Relaxed structures from a DFT study of the gas-phase abstraction Pt(MeCp)(CH3)3 + H → Pt(cyclo[C(CH2)CHCHCHCH])(CH3)3 + H2

They can include metastable forms and fragments. Learned potentials proposed many of the starting structures.

The reactants' complex (9 C, 17 H and 1 Pt atoms, doublet), relaxed in ωB97X-D3(BJ):
27
pbc="F F F"
Pt 0.461 -0.386 -0.415
C 0.387 -0.918 -2.393
H 0.563 -2.001 -2.487
H -0.61 -0.68 -2.796
H 1.14 -0.39 -2.993
C 2.472 -0.761 -0.554
H 2.646 -1.848 -0.512
H 2.994 -0.283 0.29
H 2.902 -0.378 -1.49
C 0.906 1.496 -1.079
H 1.268 2.097 -0.229
H -0.007 1.96 -1.485
H 1.678 1.502 -1.862
C -1.171 1.753 1.646
H -1.95 1.847 2.42
H -1.497 2.326 0.766
H -0.25 2.212 2.033
C -0.95 0.31 1.302
C 0.048 -0.543 1.854
H 0.777 -0.258 2.612
C -0.115 -1.855 1.283
H 0.486 -2.734 1.513
C -1.199 -1.8 0.374
H -1.57 -2.629 -0.23
C -1.711 -0.458 0.363
H -2.566 -0.099 -0.208
H -5.133 2.517 2.277
